Relaxed structures from a DFT study of the aqueous cleavage of the Si-N bond of Si(OPO(OH)2)(OH)2-NHSiH3 (a cluster model of nitride in phosphoric acid) by acid hydrolysis with H3O⁺; 3 further explicit waters

They can include metastable forms and fragments. Learned potentials proposed many of the starting structures.

The reactants' complex (17 H, 1 N, 10 O, 1 P and 2 Si atoms, charge +1, singlet), relaxed in B3LYP-D4 in a continuum of water:
31
pbc="F F F"
O -1.047 2.892 -0.842
P -1.346 1.594 -0.206
O -2.159 0.661 -1.17
O -2.109 1.736 1.148
O -0.033 0.799 0.181
Si 1.022 -0.418 -0.088
O 1.969 -0.623 1.189
O 0.276 -1.716 -0.676
N 2.113 0.154 -1.405
Si 1.939 -0.587 -3.085
O 0.471 -0.99 3.374
O -2.095 -0.533 2.429
O -2.324 -1.713 -0.03
O 1.539 2.782 -1.9
H -2.367 -0.258 -0.815
H -2.146 0.884 1.706
H 1.52 -0.784 2.066
H -0.687 -1.87 -0.479
H 1.95 1.208 -1.532
H 0.537 -0.352 -3.467
H 2.289 -2.012 -2.962
H 2.892 0.162 -3.924
H 0.557 -1.874 3.77
H 3.097 0.085 -1.1
H 0.682 -0.372 4.093
H -2.733 -0.643 3.152
H -1.203 -0.711 2.817
H -2.369 -1.462 0.926
H -2.99 -2.401 -0.185
H 2.116 3.418 -1.449
H 0.637 2.944 -1.537

The products' complex (17 H, 1 N, 10 O, 1 P and 2 Si atoms, charge +1, singlet), relaxed in B3LYP-D4 in a continuum of water:
31
pbc="F F F"
O 0.181 1.793 1.899
P 0.041 0.266 2.136
O 1.039 0.072 3.345
O -1.324 -0.257 2.386
O 0.654 -0.474 0.894
Si 1.849 -0.573 -0.247
O 2.808 0.748 -0.188
O 1.139 -0.652 -1.69
N -2.402 -1.414 0.076
Si -1.773 -3.113 -0.154
O -1.294 0.421 -1.754
O -0.554 2.663 -0.382
O 2.784 -1.865 0.062
O 1.877 3.112 -1.37
H 0.978 -0.791 3.793
H -2.092 -0.998 0.99
H 3.42 0.884 0.553
H 1.961 3.035 -2.333
H -3.43 -1.373 0.06
H -2.352 -3.906 0.946
H -0.306 -3.027 -0.077
H -2.249 -3.545 -1.48
H -1.718 0.61 -2.605
H 2.312 2.308 -1.009
H -1.148 1.295 -1.312
H -1.103 3.463 -0.369
H 0.312 2.913 -0.817
H 2.386 -2.748 0.112
H -2.061 -0.748 -0.662
H -0.163 2.163 0.999
H 0.227 -0.261 -1.802

An intermediate (17 H, 1 N, 10 O, 1 P and 2 Si atoms, charge +1, singlet), relaxed in B3LYP-D4 in a continuum of water:
31
pbc="F F F"
O -2.324 0.628 -1.178
P -1.636 1.904 -0.805
O -2.711 2.924 -0.271
O -0.974 2.645 -2.026
O -0.559 1.709 0.275
Si 0.398 0.392 1.013
O 1.613 0.629 -0.112
O 0.44 1.178 2.472
N 1.443 -1.029 1.93
Si 0.804 -1.586 3.534
O -0.719 -0.8 0.685
O 0.967 0.97 -2.738
O -0.904 -0.851 -2.807
O -0.05 -2.649 -1.229
H -2.368 3.776 0.054
H -0.2 2.139 -2.416
H 2.427 0.111 -0.036
H -0.048 2.014 2.507
H 1.532 -1.828 1.29
H -0.665 -1.472 3.529
H 1.43 -0.741 4.566
H 1.216 -2.999 3.69
H -1.497 -0.51 0.167
H 1.365 0.848 -1.838
H 2.406 -0.697 2.071
H 1.693 1.115 -3.365
H -0.581 -3.461 -1.198
H -0.118 -0.221 -2.914
H -1.554 -0.333 -2.225
H -0.258 -2.157 -0.399
H -0.567 -1.644 -2.225

An intermediate (17 H, 1 N, 10 O, 1 P and 2 Si atoms, charge +1, singlet), relaxed in B3LYP-D4 in a continuum of water:
31
pbc="F F F"
O 1.364 0.434 2.601
P 1.354 -0.356 1.346
O 2.518 -0.015 0.343
O 1.509 -1.888 1.607
O 0.01 -0.199 0.562
Si -0.783 0.459 -0.753
O -2.336 0.933 -0.492
O -0.002 0.521 -2.198
N -1.424 -1.297 -1.191
Si -2.713 -2.009 -0.128
O -0.274 2.629 2.24
O 0.781 -3.203 -0.54
O 2.476 2.477 -0.58
O -0.171 2.18 -0.293
H 2.582 0.936 0.033
H 1.27 -2.466 0.812
H -2.507 1.857 -0.26
H 0.461 1.33 -2.461
H -0.609 -1.938 -1.18
H -2.454 -1.585 1.258
H -2.598 -3.478 -0.26
H -4.014 -1.536 -0.633
H -1.754 -1.297 -2.165
H 0.286 1.866 2.526
H -1.14 2.487 2.653
H 1.505 -3.305 -1.178
H 0.441 -4.101 -0.394
H 2.858 2.594 -1.466
H 2.873 3.17 -0.027
H -0.297 2.419 0.696
H 0.79 2.381 -0.477
